Relaxed structures from a DFT study of HF adsorbed on Si(111), with one H on each top Si atom

They can include metastable forms and reference structures, such as a clean host or a free molecule. Learned potentials proposed many of the starting structures, and made any amorphous part.

A slab (FH19Si54), relaxed in r2SCAN+rVV10 with the first 27 atoms held:
74
Lattice="11.531 0 0 -5.7655 9.9862 0 0 0 27" pbc="T T F"
H 1.922 1.11 5
H 5.766 1.11 5
H 9.609 1.11 5
H 0 4.438 5
H 3.844 4.438 5
H 7.687 4.438 5
H -1.922 7.767 5
H 1.922 7.767 5
H 5.766 7.767 5
Si 1.922 1.11 6.496
Si 5.766 1.11 6.496
Si 9.609 1.11 6.496
Si 0 4.438 6.496
Si 3.844 4.438 6.496
Si 7.687 4.438 6.496
Si -1.922 7.767 6.496
Si 1.922 7.767 6.496
Si 5.766 7.767 6.496
Si 0 0 7.28
Si 3.844 0 7.28
Si 7.687 0 7.28
Si -1.922 3.329 7.28
Si 1.922 3.329 7.28
Si 5.766 3.329 7.28
Si -3.844 6.657 7.28
Si 0 6.657 7.28
Si 3.844 6.657 7.28
Si 0 0 9.629
Si 3.844 0 9.628
Si -1.92 3.328 9.628
Si 1.922 3.329 9.629
Si 5.765 3.33 9.63
Si 0.002 6.659 9.628
Si 3.845 6.656 9.631
Si 7.686 6.657 9.63
Si 1.922 9.984 9.628
Si 0.002 2.218 10.416
Si 3.844 2.218 10.415
Si 7.688 2.217 10.41
Si -1.92 5.549 10.41
Si 1.923 5.548 10.416
Si 5.767 5.547 10.427
Si -3.842 8.877 10.414
Si 0 8.876 10.418
Si 3.845 8.876 10.416
Si 0.002 2.218 12.767
Si 3.842 2.22 12.764
Si 7.688 2.206 12.76
Si 1.924 5.548 12.767
Si -1.91 5.554 12.76
Si 5.756 5.554 12.785
Si -3.845 8.877 12.764
Si 0.002 8.876 12.77
Si 3.844 8.875 12.767
Si 1.924 1.108 13.53
Si 5.762 1.109 13.53
Si 9.613 1.107 13.529
Si 0.004 4.436 13.53
Si 3.837 4.433 13.542
Si 7.696 4.433 13.492
Si -1.923 7.77 13.53
Si 1.924 7.766 13.533
Si 5.767 7.776 13.541
H 1.925 1.108 15.024
H 5.768 1.115 15.025
H 9.607 1.111 15.025
H -0.002 4.44 15.025
H 3.823 4.422 15.034
H 7.754 4.4 14.999
H -1.925 7.762 15.025
H 1.924 7.766 15.028
H 5.77 7.794 15.033
H 6.6 5.07 16.01
F 5.941 5.451 16.545

A slab (FH19Si54), relaxed in r2SCAN+rVV10 with the first 27 atoms held:
74
Lattice="11.531 0 0 -5.7655 9.9862 0 0 0 27" pbc="T T F"
H 1.922 1.11 5
H 5.766 1.11 5
H 9.609 1.11 5
H 0 4.438 5
H 3.844 4.438 5
H 7.687 4.438 5
H -1.922 7.767 5
H 1.922 7.767 5
H 5.766 7.767 5
Si 1.922 1.11 6.496
Si 5.766 1.11 6.496
Si 9.609 1.11 6.496
Si 0 4.438 6.496
Si 3.844 4.438 6.496
Si 7.687 4.438 6.496
Si -1.922 7.767 6.496
Si 1.922 7.767 6.496
Si 5.766 7.767 6.496
Si 0 0 7.28
Si 3.844 0 7.28
Si 7.687 0 7.28
Si -1.922 3.329 7.28
Si 1.922 3.329 7.28
Si 5.766 3.329 7.28
Si -3.844 6.657 7.28
Si 0 6.657 7.28
Si 3.844 6.657 7.28
Si 0 0 9.63
Si 3.842 0.001 9.624
Si 7.689 0 9.63
Si -1.921 3.328 9.629
Si 1.922 3.329 9.63
Si 5.767 3.33 9.63
Si 0.001 6.655 9.63
Si 3.846 6.656 9.631
Si 7.687 6.656 9.63
Si 0.001 2.219 10.418
Si 3.845 2.218 10.411
Si 7.688 2.219 10.416
Si -1.921 5.547 10.416
Si 1.924 5.547 10.419
Si 5.767 5.547 10.424
Si -3.841 8.876 10.411
Si -0.001 8.877 10.406
Si 3.845 8.874 10.419
Si 0.003 2.217 12.77
Si 3.844 2.218 12.76
Si 7.689 2.22 12.768
Si -1.922 5.546 12.768
Si 1.927 5.535 12.774
Si 5.766 5.548 12.779
Si -3.842 8.877 12.759
Si -0.011 8.883 12.754
Si 3.858 8.878 12.775
Si 1.927 1.107 13.528
Si 5.766 1.111 13.526
Si 9.61 1.111 13.534
Si -0.001 4.436 13.534
Si 3.851 4.428 13.542
Si 7.69 4.437 13.535
Si -1.923 7.766 13.526
Si 1.916 7.77 13.488
Si 5.779 7.766 13.542
H 1.93 1.104 15.023
H 5.763 1.103 15.021
H 9.61 1.11 15.03
H -0.001 4.438 15.029
H 3.844 4.398 15.033
H 7.695 4.434 15.03
H -1.917 7.772 15.021
H 1.85 7.807 14.995
H 5.801 7.787 15.033
H 3.013 7.129 15.954
F 3.712 6.729 16.421
